Relaxed structures from a DFT study of an O vacancy near the interface of amorphous Al2O3 on amorphous SiO2

They can include metastable forms and reference structures, such as a clean host or a free molecule. Learned potentials proposed many of the starting structures, and made any amorphous part.

A periodic cell (Al104O295Si70, charge +2), relaxed in HSE06:
469
Lattice="11 11 0 -11 11 0 0 0 24.3453" pbc="T T T"
Al 2.485 2.93 0.142
O 2.869 6.223 0.09
Si 6.993 7.223 0.13
O 3 17.293 0.102
Al 2.469 19.112 0.075
Al 2.239 8.044 0.173
Al -5.774 11.978 0.239
Al 2.657 14.058 0.219
Si -3.786 7.355 0.29
O -6.755 8.631 0.346
Al 5.248 11.987 0.272
O 4.031 8.65 0.415
Si -2.021 5.095 0.474
O 1.317 12.955 0.478
O 1.134 1.891 0.566
Al -5.377 15.64 0.564
O -8.659 10.065 0.722
Al 1.109 11.141 0.686
O -7.01 13.174 0.682
Al 6.055 15.716 0.68
Al -10.065 11.11 0.801
O 4.058 13.171 0.822
Al -0.41 2.751 0.945
O -3.707 15.146 0.933
O -1.473 16.337 1.045
Al -1.17 18.313 1.026
O 5.901 6.385 1.052
O 1.844 9.664 1.115
O -4.834 6.468 1.21
O 9.465 12.518 1.209
O -1.766 13.106 1.249
O -2.916 18.893 1.186
O -3.26 4.317 1.257
Al -1.066 7.761 1.312
O -2.841 8.24 1.322
Al -0.089 13.188 1.525
O 2.564 4 1.604
O -1.281 5.996 1.665
O 1.573 7.355 1.722
Al -7.172 9.817 1.662
O 2.762 15.135 1.651
O 1.941 18.657 1.726
O -5.93 11.049 1.751
O 5.213 11.016 1.796
Al 2.343 5.777 1.904
Al 4.44 9.458 1.967
Al 2.561 16.955 1.99
O 5.522 15.04 2.211
O -5.802 15.104 2.167
O 0.32 11.558 2.254
O -0.495 19.108 2.396
O -0.026 3.56 2.478
O -10.462 10.599 2.513
Al -7.174 14.075 2.501
Al 4.025 14.186 2.544
O 0.128 14.588 2.542
O -0.43 8.726 2.609
Al 8.54 12.14 2.556
Al -2.621 12.382 2.576
O 5.755 8.391 2.672
Al 1.448 8.823 2.721
Al 7.497 8.95 2.676
O 7.576 10.681 2.705
O -3.502 10.861 2.702
Al -1.147 15.764 2.718
Al 5.339 6.621 2.784
Al -3.554 9.118 2.811
Al 1.252 19.908 2.779
Al -5.409 6.734 2.933
O -5.135 8.439 2.94
Al -4.151 14.997 2.97
Al -3.81 4.013 3.057
Al -0.632 5.14 3.092
O 3.638 6.323 3.083
O -4.126 13.209 3.095
O 3.909 17.33 3.147
O 3.21 9.568 3.217
O -7.96 9.676 3.218
Al -5.185 11.757 3.233
O 7.161 13.152 3.173
Al 5.925 11.809 3.271
O 1.278 5.373 3.475
O -6.681 12.791 3.627
O -2.496 15.114 3.572
O 1.582 16.528 3.557
O 4.457 12.841 3.669
Al 1.188 3.509 3.793
O -2.141 4.194 3.825
O -4.69 16.593 3.825
Al 0.311 0.598 3.924
O 9.668 12.291 3.938
Al 1.275 14.749 3.921
O -1.012 16.99 3.947
O 1.588 1.786 4.027
O -4.454 5.585 3.982
Al 0.271 11.823 3.982
O -1.445 12.393 3.955
O -2.638 19.258 3.99
O -2.592 8.497 4.118
O 2.959 3.786 4.205
O 1.606 12.947 4.191
Al -0.838 18.733 4.199
O -1.014 6.375 4.253
Al -0.784 8.106 4.341
O 3.112 14.824 4.265
O 1.062 8.463 4.458
O 0.872 19.387 4.452
Al 2.861 5.626 4.65
Al -7.153 10.126 4.699
Al 3.897 10.136 4.748
O -5.473 10.726 4.675
O 5.588 10.687 4.651
Al 3.05 16.689 4.659
Al -7.796 13.099 5.038
Al -1.568 2.589 5.144
Al 3.28 13.152 5.052
O 0.019 3.485 5.246
O -0.103 14.438 5.288
Al -1.924 16.125 5.268
Al -1.934 5.32 5.383
O 0.243 10.779 5.416
Al -1.579 13.355 5.405
O 0.229 21.74 5.489
O 3.044 11.387 5.634
O 4.3 5.59 5.674
Al 7.933 8.108 5.738
O -7.52 8.695 5.655
O 3.586 8.688 5.697
O -8.002 11.368 5.659
Al -4.88 16.9 5.662
Al -4.806 5.926 5.778
Al -3.162 8.256 5.803
O 4.391 16.616 5.787
O -3.111 17.262 5.815
Al 1.882 8.231 5.975
O 8.049 10.003 6.011
Al 1.771 19.219 5.954
O -3.02 6.472 6.117
O 1.951 6.497 6.125
O -4.962 7.721 6.109
O 6.095 7.677 6.136
O -2.584 14.607 6.05
O -1.218 18.995 6.057
O -2.492 3.738 6.155
O -1.127 8.404 6.181
O -3.044 10.046 6.168
Al -4.54 10.994 6.226
Al 6.55 10.964 6.184
O 2.003 17.513 6.184
Al 9.624 10.725 6.351
Al -1.305 10.368 6.464
O -4.423 12.645 6.537
O 6.695 12.622 6.502
O -1.366 1.479 6.557
Al -9.43 11.039 6.634
Al 1.588 11.073 6.578
O -7.512 13.887 6.644
O -0.741 16.466 6.603
O -0.682 5.546 6.669
O -1.386 12.22 6.685
O 3.545 13.875 6.699
Al -6.329 8.471 6.918
O -4.959 15.541 6.894
Al -0.059 3.969 6.974
Al 4.766 8.464 6.967
Al -0.021 14.965 7.004
O 6.124 15.522 6.967
Al 7.186 14.129 7.132
Al -3.916 14.157 7.098
Al 4.286 4.514 7.183
O 1.679 9.452 7.349
O -5.448 9.956 7.252
O 5.664 9.951 7.254
Al 4.362 15.488 7.251
O -9.374 9.413 7.386
O 1.539 4.199 7.614
Al -1.192 6.933 7.629
O 1.568 15.191 7.628
Al -1.151 17.886 7.568
O 1.277 1.42 7.67
O 1.282 12.412 7.665
Al 1.829 5.91 7.872
Al 1.897 16.903 7.894
O 9.991 10.647 8.083
Al 2.507 2.779 8.224
O -0.901 10.495 8.197
Al 2.529 13.763 8.249
Al -0.459 1.399 8.313
O 3.565 5.878 8.264
Al -0.461 12.308 8.327
O -0.873 14.118 8.316
O 3.613 16.829 8.33
O -0.839 3.171 8.369
O 0.449 6.956 8.457
O -2.249 8.137 8.515
O 0.453 17.879 8.453
O -2.193 19.152 8.466
O -7.019 8.724 8.555
O 4.013 8.79 8.561
O -2.277 5.717 8.744
O -2.294 16.721 8.666
O -3.656 14.325 8.883
O 7.386 14.278 8.937
O -6.759 14.61 8.901
Al -8.588 9.349 9.038
Al 2.427 9.386 9.026
Al -5.323 9.599 9.004
Al 5.71 9.641 9.018
O 4.288 14.572 8.961
Al -2.099 9.728 9.231
Al 8.929 9.755 9.171
Al -2.018 4.074 9.338
O -3.713 10.399 9.299
O 7.316 10.412 9.34
Al -2.037 15.072 9.281
Al -3.255 7.012 9.421
Al -3.222 18.045 9.364
O -4.78 7.921 9.64
O 6.236 7.93 9.573
O -5.974 11.127 9.689
O 5.053 11.149 9.723
Al 5.858 14.638 9.828
Al -5.185 14.663 9.772
O 1.938 2.718 9.911
O 1.934 13.713 9.927
O -8.602 10.845 9.961
O 2.416 10.871 9.963
O -0.167 1.074 10.139
O 1.77 5.45 10.07
Al 3.73 5.354 10.076
Al 3.765 16.32 10.13
O 1.79 16.433 10.101
Al 0.68 6.876 10.233
O -0.172 12.051 10.16
Al 0.676 17.839 10.235
O 1.896 8.203 10.301
O -5.389 16.303 10.325
O 1.898 19.162 10.31
O 5.648 16.281 10.387
Al -4.358 11.665 10.478
Al 6.665 11.661 10.547
O -1.507 9.896 10.832
O 9.583 9.891 10.755
Al -9.425 12.243 10.81
Al 1.566 12.241 10.828
O -1.236 15.204 10.821
O -1.253 4.165 10.887
O -2.723 12.25 10.856
O 8.295 12.211 10.958
O -5.103 13.434 11.05
O -3.211 6.752 11.149
O 4.008 6.869 11.089
Al -6.988 10.835 11.094
Al 4.011 10.848 11.115
O 5.936 13.42 11.117
O -3.209 17.767 11.088
O 4.026 17.837 11.148
Al 1.533 3.972 11.237
Al 5.871 6.973 11.181
O -0.68 7.262 11.166
Si -1.372 11.444 11.176
Si 9.675 11.426 11.179
O -0.679 18.27 11.157
Al -5.117 6.977 11.259
Al 1.535 14.969 11.258
O 3.322 4.181 11.64
Si 2.944 7.981 11.609
Si 2.952 18.964 11.616
O 3.325 15.149 11.678
O -7.269 9.3 11.809
O 3.712 9.317 11.836
O -5.209 10.961 11.91
O 5.772 10.948 11.953
Si -1.928 7.081 12.15
O -7.951 11.943 12.081
O 3.014 11.933 12.11
O -3.428 15.021 12.136
Si -1.948 18.101 12.115
O 0.955 2.409 12.161
O 0.924 13.41 12.172
O -3.417 3.994 12.279
Si -1.852 15.326 12.317
Si -1.835 4.294 12.392
O 0.908 5.025 12.52
Si -4.58 14.012 12.537
O 0.911 16.032 12.54
Si 6.425 13.974 12.625
O 10.256 11.626 12.677
O -0.835 11.662 12.681
O 2.016 7.406 12.776
O 6.029 7.748 12.758
O -4.933 7.777 12.83
O 2.032 18.414 12.798
O -1.727 5.756 13.045
O -1.758 16.771 13.005
O -2.372 8.264 13.144
O -2.424 19.271 13.114
Si 3.703 4.06 13.241
Si -0.184 2.026 13.291
Si -0.248 13.051 13.277
O -1.305 14.233 13.336
O -5.689 14.93 13.272
O 5.295 14.885 13.337
Si 3.692 15.031 13.282
O -1.259 3.192 13.386
Si -4.888 11.297 13.46
Si 6.058 11.251 13.517
O 6.816 12.698 13.539
O -4.148 12.752 13.452
Si 1.619 6.013 13.551
Si 1.638 17.019 13.563
Si -7.739 12.118 13.708
Si 3.202 12.099 13.743
Si 7.079 8.415 13.777
Si -3.857 8.476 13.805
O 3.039 5.316 14.019
O -4.036 10.093 14.047
O -7.854 13.71 13.958
O 3.105 13.692 13.997
O 3.044 16.305 14.042
O 6.871 10.015 14.099
O -6.316 11.523 14.17
O 4.616 11.481 14.204
O -8.813 11.257 14.533
O 2.1 11.264 14.563
O 0.216 1.806 14.827
O 0.644 6.429 14.755
O 0.106 12.807 14.819
O 0.687 17.461 14.776
O 7.043 7.746 15.251
O -3.853 7.921 15.322
Si -9.887 11.748 15.643
Si 0.97 11.722 15.632
Si -0.064 6.593 16.189
O 0.12 10.486 16.181
Si 0.033 17.662 16.222
O 0.261 21.538 16.234
O -0.688 8.077 16.427
O -1.264 5.532 16.452
O -1.148 16.578 16.485
O -0.562 19.141 16.501
Si 6.88 7.918 16.843
O -9.12 12.47 16.847
Si -4.096 8.006 16.906
O 1.644 12.441 16.885
O -5.583 7.436 17.175
O 1.084 6.346 17.283
O 5.411 7.382 17.266
Si -0.37 9.411 17.283
O 7.136 9.492 17.265
O 1.187 17.458 17.32
Si -0.25 20.488 17.345
O -3.922 9.571 17.474
O -3.208 6.861 17.629
O 8.149 12.263 17.635
O 1.77 14.926 17.591
O -3.179 17.824 17.587
O 1.683 3.841 17.826
Si -2.223 5.592 17.767
Si -2.133 16.624 17.769
O -2.905 4.096 17.921
O -7.757 8.43 17.928
O -2.706 12.33 17.899
O 3.238 8.481 17.951
O -2.756 15.114 17.98
O 9.46 10.058 18.117
Si 7.97 10.659 18.083
Si 1.81 13.422 18.122
Si 1.876 2.303 18.21
O -1.573 10.03 18.169
Si 1.928 16.387 18.241
Si 1.819 5.368 18.311
O 3.373 5.833 18.28
Si -6.72 7.232 18.264
Si 4.211 7.229 18.3
Si -3.025 10.712 18.279
O 3.483 16.81 18.27
O 0.708 9.027 18.403
O 0.822 20.225 18.521
Si 7.959 13.612 18.593
O 3.227 13.115 18.835
Si -2.968 13.716 18.759
O -1.33 6.029 19.045
Si 2.179 9.102 18.992
O -7.713 13.094 18.982
Si -8.678 9.104 19.058
O -1.274 17.053 19.073
O 0.735 1.72 19.229
O 6.485 13.342 19.247
O 2.488 10.644 19.268
O 0.661 13.154 19.266
O -4.478 13.484 19.314
O -8.083 10.55 19.392
O 7.214 10.809 19.523
O -3.76 10.968 19.742
O 1.171 16.333 19.694
O 1.092 5.446 19.768
O -6.147 7.357 19.792
O -1.994 2.593 19.851
O 4.698 7.346 19.859
Si 3.251 11.9 19.901
Si -7.642 11.916 20.09
Si 6.274 11.99 20.135
O 4.749 11.487 20.189
O -2.082 13.854 20.19
Si -0.384 5.841 20.336
O 2.309 8.221 20.35
Si -4.629 12.228 20.337
Si -0.224 16.926 20.274
O 2.477 19.154 20.369
O -6.14 11.806 20.621
Si 0.708 1.375 20.826
Si 0.739 12.63 20.801
Si -7.174 7.546 21.034
Si 3.606 7.545 21.043
O -0.168 11.322 21.033
O 0.079 18.206 21.143
O -1.187 4.758 21.219
O 10.874 11.055 21.214
O 2.305 12.372 21.165
Si -1.485 3.198 21.275
O -8.721 12.238 21.274
O -0.209 7.056 21.36
O -1.023 16.008 21.382
Si -1.353 14.476 21.474
O -0.049 2.538 21.641
O 6.563 12.296 21.666
O 3.28 6.16 21.804
O -4.114 12.833 21.755
O 0.004 13.698 21.813
O 3.586 17.182 21.861
O -6.551 8.631 22.052
O 4.244 8.575 22.108
O -1.081 9.254 22.203
O -1.16 20.01 22.334
O -2.573 2.911 22.442
Si -0.802 10.806 22.433
Si -0.063 8.038 22.622
Si 10.067 10.582 22.557
Si 0.026 18.926 22.581
O 8.65 11.314 22.773
O -2.118 11.7 22.842
Si 7.625 12.552 22.836
O 1.488 8.331 22.985
O -2.345 14.458 23.041
O 1.51 19.349 23.02
O 2.392 3.964 23.131
Si 3.319 5.271 23.142
Si -3.256 12.768 23.088
O 2.676 15.016 23.153
Si 3.602 16.326 23.235
Si -5.863 9.134 23.388
Si 4.901 9.152 23.415
O -5.794 10.717 23.415
O -6.162 15.751 23.435
O 4.909 10.725 23.482
O -4.442 8.354 23.587
O 6.348 8.4 23.635
O 5.103 15.842 23.634
O -3.239 17.044 23.625
O 0.153 10.951 23.677
O -0.525 18.07 23.839
O -2.908 6.162 23.941
O -0.092 21.692 23.893
O -0.627 7.541 24.047
O 6.766 12.717 24.198
O -0.928 4.094 24.291
O -4.218 12.74 24.339
Si -2.567 15.708 24.291

A periodic cell (Al104O295Si70, charge +1, net moment 1 μB), relaxed in HSE06:
469
Lattice="11 11 0 -11 11 0 0 0 24.3453" pbc="T T T"
Al 2.396 19.389 0.035
O 2.925 6.248 0.13
Al 2.554 13.847 0.149
Al 2.513 2.981 0.193
Si 7.062 7.38 0.243
Al 2.272 8.065 0.212
Al 5.349 11.892 0.183
Al -5.755 12.053 0.193
O 2.93 17.301 0.204
Si -3.851 7.436 0.305
Si -2.241 16.044 0.254
O -6.815 8.696 0.363
O 4.054 8.695 0.428
O 1.17 12.801 0.351
O 1.104 1.981 0.503
Si -2.028 5.195 0.474
O -8.645 10.258 0.608
O 4.119 13.081 0.577
Al -5.128 15.722 0.576
Al 6.081 15.83 0.613
O -6.998 13.214 0.73
Al 0.884 11.041 0.769
Al -10.117 11.22 0.757
Al -0.417 2.846 0.931
O 5.995 6.485 1.134
O 1.841 9.692 1.117
O -3.465 15.324 1.091
O -1.487 1.556 1.204
O -3.264 4.383 1.233
O -4.912 6.545 1.219
O -1.901 12.903 1.192
Al -1.147 18.591 1.196
Al -1.102 7.823 1.285
O 8.09 8.167 1.278
O -2.883 8.301 1.32
Al -0.255 13.108 1.427
O -1.397 16.81 1.471
Al -7.208 9.98 1.62
O 2.608 4.027 1.677
O -1.339 6.069 1.701
O -5.91 11.135 1.736
O 1.869 18.94 1.673
O 1.673 7.407 1.784
O 5.24 11.059 1.796
O 2.709 14.68 1.762
Al 2.416 5.822 1.947
Al 2.423 17.274 1.922
Al 4.452 9.49 1.995
O 5.511 15.076 2.089
Al 4.235 13.924 2.189
O -5.655 15.169 2.153
O 0.23 11.601 2.351
Al -7.029 14.13 2.445
O -0.015 3.626 2.473
O -10.417 10.757 2.495
Al 8.548 12.223 2.545
O 0.006 14.419 2.509
O -0.418 8.729 2.584
Al -2.637 12.326 2.617
O -0.51 19.381 2.576
Al 1.453 8.896 2.739
O -3.585 10.857 2.75
O 5.752 8.449 2.756
Al 7.478 9.04 2.804
O 7.571 10.779 2.81
Al 5.413 6.635 2.857
Al -5.54 6.751 2.949
Al -3.61 9.126 2.85
Al -0.701 16.017 2.917
O 1.182 16.479 2.864
Al 1.229 20.084 2.861
Al -3.822 4.088 3.027
O -5.184 8.431 3.01
Al -3.918 15.077 2.977
Al -0.616 5.206 3.088
O 3.708 6.337 3.14
O 7.155 13.236 3.125
O -4.069 13.279 3.133
O 3.208 9.655 3.216
O -7.966 9.798 3.193
Al -5.17 11.831 3.248
Al 1.637 14.703 3.198
O 3.708 17.409 3.202
Al 5.969 11.85 3.296
O 1.305 5.43 3.474
O -6.651 12.876 3.639
O -2.273 15.301 3.625
O 4.491 12.979 3.65
Al 1.238 3.591 3.779
O -2.164 4.282 3.812
Al 0.321 0.714 3.928
O -1.332 1.37 3.931
O 1.763 13.018 3.932
O -4.598 16.628 3.915
O -4.567 5.589 3.953
O 1.608 1.87 4.051
O -2.588 8.499 4.105
Al 0.208 12.187 4.094
O -1.61 12.339 4.057
O -2.661 19.301 4.094
O -0.872 17.145 4.23
O 2.971 3.865 4.296
O -0.954 6.416 4.281
Al -0.776 8.154 4.327
Al -0.82 18.867 4.329
O 1.044 8.566 4.476
O 2.827 15.093 4.461
O 0.947 19.465 4.509
Al 2.917 5.665 4.691
Al -7.145 10.176 4.692
Al 3.855 10.251 4.75
O -5.479 10.776 4.683
O 5.561 10.775 4.676
Al 3.081 16.771 4.826
Al -7.772 13.174 5.048
Al 3.209 13.326 5.008
Al -1.551 2.614 5.176
O 0.012 3.541 5.242
Al -1.944 16.131 5.282
Al -1.876 5.338 5.382
O -10.766 10.798 5.466
O 0.195 10.95 5.462
O -0.141 13.907 5.467
O -7.485 8.722 5.644
O 2.997 11.506 5.616
Al -1.767 13.229 5.552
O 4.338 5.648 5.743
O 3.586 8.768 5.667
O -7.994 11.416 5.651
Al -4.833 16.926 5.74
Al -4.767 5.951 5.786
Al 7.947 8.149 5.844
Al -3.135 8.262 5.797
O 4.446 16.705 5.86
Al 1.892 8.291 5.963
O -3.044 17.307 5.994
Al 1.813 19.266 5.998
O -3.008 6.465 6.068
O 1.979 6.558 6.131
O -4.919 7.748 6.13
O 8.042 10.044 6.059
O -2.672 14.621 6.055
O 1.994 17.529 6.139
O -1.175 19.081 6.141
O -2.461 3.767 6.167
O 6.113 7.712 6.16
O -1.128 8.417 6.186
O -3.053 10.034 6.167
Al -4.529 11.014 6.227
Al 6.542 11.005 6.208
Al 9.639 10.73 6.361
Al -1.314 10.379 6.502
O -4.454 12.67 6.535
O 6.726 12.66 6.505
O -1.35 1.488 6.568
Al -9.419 11.081 6.619
Al 1.567 11.127 6.577
O -0.709 16.316 6.621
O -0.653 5.576 6.692
O -7.483 13.912 6.686
O 3.578 13.914 6.696
Al -6.292 8.501 6.911
Al 4.756 8.505 6.929
O -1.625 12.144 6.892
Al -0.044 3.989 6.985
Al -0.009 14.778 6.976
O 6.147 15.541 6.975
O -4.953 15.589 6.997
Al -3.952 14.169 7.148
Al 7.215 14.16 7.142
Al 4.294 4.545 7.232
O 1.694 9.49 7.334
O -5.439 9.99 7.268
O 5.645 9.985 7.257
Al 4.386 15.497 7.28
O -9.35 9.456 7.386
Al -1.183 17.783 7.534
O 1.551 4.225 7.626
Al -1.153 6.963 7.646
O 1.554 15.148 7.627
O 1.284 1.444 7.673
O 1.27 12.412 7.722
Al 1.84 5.942 7.857
Al 1.846 16.85 7.865
O 10.006 10.643 8.085
Al 2.516 2.799 8.246
O -0.82 10.417 8.235
Al 2.532 13.755 8.248
Al -0.449 1.402 8.318
O 3.55 5.876 8.313
O 3.56 16.806 8.326
O -0.822 3.177 8.373
Al -0.489 12.261 8.385
O -0.867 14.063 8.377
O 0.44 17.857 8.417
O -2.225 19.108 8.439
O 0.476 6.975 8.482
O -2.232 8.131 8.531
O -7.005 8.719 8.542
O 4.012 8.769 8.538
O -2.255 5.715 8.743
O -2.273 16.678 8.7
O -3.665 14.295 8.932
O 7.406 14.291 8.946
Al -8.567 9.352 9.036
Al 2.427 9.381 9.012
Al -5.293 9.597 9.009
Al 5.715 9.603 9.011
O -6.766 14.612 8.956
O 4.304 14.571 8.97
Al 8.932 9.714 9.136
Al -1.996 4.078 9.348
Al -2.062 9.712 9.262
O -3.682 10.382 9.329
O 7.322 10.377 9.318
Al -2.024 15.025 9.308
Al -3.24 7.002 9.42
Al -3.222 18.004 9.372
O -4.771 7.904 9.621
O 6.236 7.9 9.585
O -5.948 11.109 9.715
O 5.062 11.11 9.722
Al -5.187 14.638 9.827
Al 5.872 14.629 9.835
O 1.926 2.713 9.925
O 1.952 13.696 9.938
O -8.583 10.842 9.96
O 2.433 10.848 9.972
O -0.154 1.052 10.133
Al 3.72 5.329 10.113
O 1.762 5.437 10.134
Al 3.743 16.293 10.121
O 1.763 16.408 10.112
O -0.163 12.009 10.209
Al 0.666 17.825 10.2
Al 0.695 6.872 10.262
O 1.908 8.203 10.307
O 1.886 19.154 10.283
O -5.391 16.276 10.377
O 5.641 16.271 10.378
Al -4.337 11.636 10.52
Al 6.674 11.625 10.527
O 9.588 9.855 10.719
Al -9.416 12.226 10.812
Al 1.588 12.22 10.831
O -1.214 4.153 10.893
O -1.5 9.865 10.877
O -2.71 12.218 10.918
O 8.305 12.186 10.911
O -1.257 15.151 10.864
O -3.21 6.727 11.143
O 4.013 6.859 11.103
Al -6.976 10.813 11.107
Al 4.025 10.816 11.114
Si 9.676 11.389 11.145
O -5.087 13.399 11.099
O 5.945 13.391 11.104
O -3.209 17.728 11.098
O 4.008 17.825 11.108
O -0.681 18.233 11.144
Al -5.134 6.95 11.222
Al 5.874 6.951 11.192
O -0.678 7.241 11.188
Si -1.358 11.411 11.234
Al 1.522 3.947 11.264
Al 1.536 14.938 11.262
Si 2.947 7.969 11.618
Si 2.934 18.941 11.595
O 3.319 4.143 11.671
O 3.333 15.136 11.671
O -7.298 9.28 11.808
O 3.703 9.307 11.876
O -5.204 10.913 11.94
O 5.802 10.914 11.946
O -7.935 11.937 12.077
O 3.072 11.949 12.082
Si -1.94 18.064 12.114
O 0.944 2.356 12.176
O -3.401 3.966 12.236
Si -1.938 7.054 12.158
O 0.946 13.367 12.189
O -3.422 14.976 12.24
Si -1.82 4.269 12.39
Si -1.841 15.285 12.367
O 0.905 4.958 12.575
Si 6.443 13.95 12.604
Si -4.573 13.954 12.599
O 0.917 15.971 12.556
O -0.821 11.633 12.737
O 10.223 11.577 12.653
O 2.005 7.358 12.759
O -4.977 7.746 12.784
O 6.036 7.746 12.756
O 2.016 18.372 12.77
O -1.743 16.748 13.02
O -1.731 5.727 13.051
O -2.411 19.247 13.102
O -2.415 8.221 13.158
Si -0.215 1.965 13.284
Si 3.697 4.013 13.27
Si -0.211 13.021 13.315
O -5.7 14.855 13.325
O 5.316 14.862 13.318
Si 3.711 15.014 13.271
O -1.27 3.151 13.383
O -1.263 14.208 13.388
Si -4.909 11.234 13.499
Si 6.091 11.232 13.506
O -4.151 12.681 13.504
O 6.851 12.679 13.517
Si 1.638 5.972 13.562
Si 1.645 16.979 13.551
Si -7.763 12.085 13.71
Si 3.24 12.087 13.715
Si -3.915 8.398 13.798
Si 7.096 8.399 13.77
O 3.062 5.29 14.036
O -7.89 13.672 13.985
O 3.129 13.675 13.993
O 3.067 16.291 14.028
O -4.098 10.006 14.101
O 6.904 10.001 14.1
O -6.346 11.484 14.186
O 4.653 11.478 14.194
O -8.857 11.198 14.48
O 2.128 11.209 14.47
O 0.135 1.692 14.824
O 0.679 6.393 14.769
O 0.686 17.406 14.755
O 0.172 12.771 14.852
O 7.047 7.721 15.235
O -3.971 7.734 15.268
Si -9.934 11.64 15.608
Si 1.053 11.65 15.601
O 0.211 10.408 16.142
Si -0.02 6.536 16.202
Si 0 17.54 16.193
O 0.275 21.393 16.206
O -0.653 8.013 16.411
O -1.187 16.46 16.426
O -0.624 19.014 16.442
O -1.197 5.45 16.464
Si 6.871 7.849 16.829
O 1.825 12.32 16.824
O -9.178 12.389 16.794
Si -4.137 7.851 16.863
O 5.399 7.311 17.23
Si -0.323 9.355 17.245
O 1.132 6.322 17.299
O -5.601 7.288 17.253
O -3.916 9.427 17.321
O 7.106 9.421 17.284
O 1.156 17.296 17.28
Si -0.295 20.346 17.295
O -3.204 17.731 17.542
O -3.2 6.738 17.569
O -2.806 12.195 17.621
O 8.16 12.189 17.628
O 1.714 3.795 17.702
O 1.723 14.763 17.651
Si -2.158 16.526 17.727
Si -2.17 5.52 17.767
O -7.784 8.32 17.948
O 3.218 8.367 17.924
O -2.795 15.019 17.912
O -2.823 4.015 17.95
Si 1.87 2.263 18.125
O -1.565 9.967 18.055
O 9.445 9.973 18.069
Si -3.038 10.599 18.087
Si 7.962 10.586 18.081
Si 1.86 13.242 18.123
Si 1.852 5.288 18.282
O 3.409 5.737 18.295
Si -6.771 7.108 18.314
Si 4.223 7.148 18.288
Si 1.864 16.248 18.255
O 3.42 16.693 18.305
O 0.718 9.003 18.412
O 0.728 19.981 18.479
Si -2.997 13.544 18.573
Si 7.996 13.528 18.602
O -7.704 13.019 18.85
O 3.277 13.02 18.872
O -1.288 6.035 19.03
Si -8.774 8.996 19.02
Si 2.198 9.011 18.988
O -1.268 17.045 18.984
O -4.505 13.308 19.148
O 0.739 1.758 19.193
O -8.353 10.517 19.246
O 0.719 12.766 19.194
O 6.51 13.284 19.238
O 2.596 10.526 19.273
O 7.245 10.758 19.538
O -3.73 10.806 19.552
O 1.102 5.289 19.729
O 1.095 16.222 19.693
O 4.725 7.303 19.839
O -1.974 2.462 19.876
O -6.246 7.251 19.858
Si -7.674 11.801 19.917
Si 3.296 11.801 19.936
O -2.012 13.504 19.894
Si -4.675 12.01 20.124
O 4.799 11.424 20.246
Si 6.31 11.946 20.151
Si -0.347 5.752 20.315
O 2.325 8.122 20.342
O -6.169 11.451 20.253
Si -0.336 16.748 20.267
O 2.394 19.129 20.381
Si 0.782 1.393 20.785
Si 0.754 12.45 20.797
Si 3.644 7.486 21.036
O -1.241 4.697 21.144
Si -7.279 7.514 21.082
O -1.285 15.761 21.132
O -0.042 0.078 21.2
O -8.637 12.224 21.173
O 2.328 12.23 21.191
Si -1.438 3.129 21.263
O -0.145 11.201 21.258
Si -1.444 14.187 21.257
O 0.014 17.874 21.333
O -0.067 6.881 21.405
O 0.04 2.558 21.614
O -4.347 12.499 21.597
O 0.066 13.684 21.572
O 6.614 12.311 21.669
O 3.352 6.116 21.824
O 3.439 17.183 21.948
O 4.263 8.523 22.104
O -6.628 8.614 22.072
O -1.077 9.046 22.138
O -1.074 19.977 22.145
O -2.465 2.831 22.479
Si 10.128 10.528 22.49
Si -0.983 10.6 22.52
O -2.395 13.902 22.547
Si -0.021 7.915 22.632
Si 0.022 18.87 22.586
O 8.689 11.218 22.689
O -2.435 11.273 22.744
Si 7.708 12.479 22.824
Si -3.348 12.602 22.841
O 1.525 19.343 22.926
O 1.5 8.302 23.027
O 2.501 3.987 23.173
Si 3.43 5.291 23.203
O 2.582 15.019 23.267
Si 3.502 16.332 23.318
Si 4.913 9.129 23.4
Si -5.932 9.183 23.38
O 4.933 10.699 23.388
O -5.921 10.759 23.407
O -6.043 15.829 23.517
O -4.505 8.422 23.597
O 5.033 15.886 23.637
O 6.377 8.456 23.653
O -3.086 17.239 23.817
O -0.262 10.686 23.939
O -0.113 21.612 23.888
O -2.995 6.221 23.955
O -0.511 18.308 24.005
O -0.611 7.417 24.059
O -4.28 12.84 24.134
O 6.89 12.594 24.213
O -0.937 4.195 24.288
